Relaxed surfaces of CuAsS (Pnma)

Miller indices refer to the conventional cell with roughly a = 11.3 Å, b = 3.8 Å, c = 5.5 Å. A slab's termination, or an adsorbate's site, needn't be the most stable one. Unless it was free, the lattice is the bulk crystal's, which may come from another functional.

A (100) slab (4 As, 4 Cu and 4 S atoms), relaxed in r2SCAN:
12
Lattice="3.7697 0 0 0 5.4096 0 0 0 23.7597" pbc="T T F"
S 0.942 0.983 7.088
Cu 2.827 5.298 7.49
As 2.827 3.445 8.897
As 0.942 1.808 9.185
S 2.827 4.407 10.949
Cu 0.942 0.293 11.032
Cu 2.827 2.998 12.727
S 0.942 1.702 12.811
As 2.827 4.513 14.574
As 0.942 0.74 14.862
Cu 0.942 2.593 16.269
S 2.827 3.688 16.672

A (201) slab (24 As, 24 Cu and 24 S atoms), relaxed in r2SCAN:
72
Lattice="7.5394 0 0 0 15.6736 0 0 0 25.2197" pbc="T T F"
As 2.188 9.877 7.236
As 7.294 9.923 7.227
Cu 2.821 12.116 7.644
Cu 6.634 12.156 7.643
As 2.846 3.051 7.834
As 6.594 3.051 7.897
S 4.719 13.201 8.051
S 0.961 13.315 8.176
Cu 4.721 15.415 8.344
Cu 0.952 15.485 8.484
S 2.855 0.889 8.61
S 0.96 6.006 8.583
S 4.715 6.047 8.627
S 6.586 0.883 8.652
As 0.978 3.897 9.299
As 4.693 3.925 9.314
S 2.726 9.198 9.343
S 6.722 9.227 9.311
Cu 6.626 6.932 9.442
Cu 2.818 6.909 9.508
Cu 4.724 9.919 10.139
As 4.723 12.332 10.183
As 0.953 12.353 10.26
Cu 0.951 9.959 10.565
Cu 2.838 0.435 10.857
Cu 6.606 0.445 10.9
As 2.842 13.736 11.157
As 6.604 13.738 11.164
Cu 1.019 3.557 11.664
Cu 4.65 3.555 11.673
As 6.614 6.699 11.823
S 0.965 1.289 11.891
S 4.708 1.288 11.896
As 2.829 6.644 11.89
S 6.606 4.504 12.403
S 4.724 9.684 12.475
S 2.834 4.512 12.69
S 0.952 9.692 12.762
As 0.945 7.497 13.341
As 4.729 7.551 13.274
S 2.851 12.908 13.269
S 6.593 12.907 13.274
Cu 2.908 10.641 13.492
Cu 6.539 10.639 13.501
As 0.955 0.458 14
As 4.716 0.46 14.007
Cu 0.953 13.751 14.264
Cu 4.721 13.76 14.307
Cu 6.608 4.237 14.6
As 6.605 1.843 14.905
As 2.835 1.863 14.981
Cu 2.835 4.277 15.026
Cu 0.933 7.264 15.722
Cu 4.74 7.287 15.656
S 4.833 4.998 15.821
S 0.837 4.969 15.854
As 2.866 10.271 15.851
As 6.58 10.299 15.865
S 2.843 8.149 16.538
S 0.972 13.313 16.513
S 6.599 8.189 16.581
S 4.703 13.306 16.555
Cu 6.607 14.384 16.681
Cu 2.838 14.455 16.82
S 6.598 0.881 16.989
S 2.839 0.995 17.113
As 0.965 11.145 17.268
As 4.713 11.144 17.331
Cu 0.924 2.04 17.521
Cu 4.737 2.08 17.521
As 0.264 4.273 17.937
As 5.371 4.319 17.928

A (301) slab (16 As, 16 Cu and 16 S atoms), relaxed in r2SCAN:
48
Lattice="3.7697 0 0 0 19.7985 0 0 0 24.6223" pbc="T T F"
As 2.827 0.738 6.981
As 0.942 10.324 7.05
S 0.942 3.833 7.142
S 2.827 7.119 7.208
Cu 2.827 4.964 7.717
Cu 0.942 8.032 7.902
Cu 2.827 13.956 7.947
As 2.827 11.598 7.974
Cu 0.942 17.391 8.083
S 2.827 18.543 8.144
As 0.942 1.874 8.228
S 0.942 15.157 8.21
As 2.827 5.063 10.13
S 0.942 8.219 10.221
S 2.827 11.427 10.297
Cu 2.827 18.571 10.432
As 0.942 14.723 10.47
Cu 0.942 1.987 10.608
Cu 2.827 9.261 10.927
Cu 0.942 12.407 11.062
As 2.827 16.278 11.121
S 2.827 3.092 11.289
As 0.942 6.251 11.318
S 0.942 19.598 11.267
As 2.827 9.424 13.305
S 0.942 12.583 13.334
S 2.827 15.876 13.355
As 0.942 19.196 13.501
Cu 2.827 3.268 13.56
Cu 0.942 6.415 13.695
Cu 2.827 13.689 14.015
As 2.827 0.953 14.153
Cu 0.942 16.903 14.19
S 0.942 4.249 14.325
S 2.827 7.456 14.402
As 0.942 10.612 14.493
S 2.827 0.519 16.412
As 2.827 13.801 16.394
S 0.942 16.931 16.479
Cu 2.827 18.083 16.54
As 0.942 4.077 16.649
Cu 0.942 1.719 16.675
Cu 2.827 7.644 16.721
Cu 0.942 10.711 16.905
S 0.942 8.557 17.414
S 2.827 11.843 17.48
As 2.827 5.351 17.573
As 0.942 14.938 17.642

A (011) slab (16 As, 16 Cu and 16 S atoms), relaxed in r2SCAN:
48
Lattice="6.5935 0 0 0 11.3405 0 0 0 24.5498" pbc="T T F"
As 4.525 5.856 7.065
As 1.228 11.155 7.065
S 1.347 7.574 7.385
S 4.644 9.437 7.385
Cu 4.251 1.973 7.71
Cu 0.954 3.697 7.71
As 5.565 0.045 7.945
S 2.07 1.8 7.858
S 5.367 3.87 7.858
As 2.268 5.625 7.945
Cu 5.78 7.6 8.128
Cu 2.483 9.411 8.128
Cu 2.048 1.992 10.13
Cu 5.345 3.678 10.13
As 2.428 5.844 10.441
S 5.792 7.556 10.446
S 2.495 9.455 10.446
As 5.725 11.166 10.441
As 3.306 0.15 11.027
S 6.503 1.899 10.979
S 3.207 3.771 10.979
As 0.009 5.52 11.027
Cu 3.678 7.688 11.291
Cu 0.382 9.322 11.291
Cu 6.467 2.018 13.259
Cu 3.171 3.652 13.259
As 0.247 5.82 13.523
As 3.543 11.191 13.523
S 3.642 7.569 13.57
S 0.346 9.441 13.57
As 1.124 0.174 14.109
S 4.353 1.886 14.103
S 1.057 3.785 14.103
As 4.421 5.496 14.109
Cu 1.504 7.662 14.42
Cu 4.801 9.349 14.42
Cu 4.365 1.93 16.422
Cu 1.069 3.74 16.422
As 4.581 5.716 16.605
As 1.284 11.295 16.605
S 1.482 7.471 16.691
S 4.778 9.54 16.691
Cu 5.895 7.644 16.84
Cu 2.598 9.367 16.84
S 2.205 1.903 17.165
S 5.502 3.767 17.165
As 5.621 0.185 17.485
As 2.324 5.485 17.485
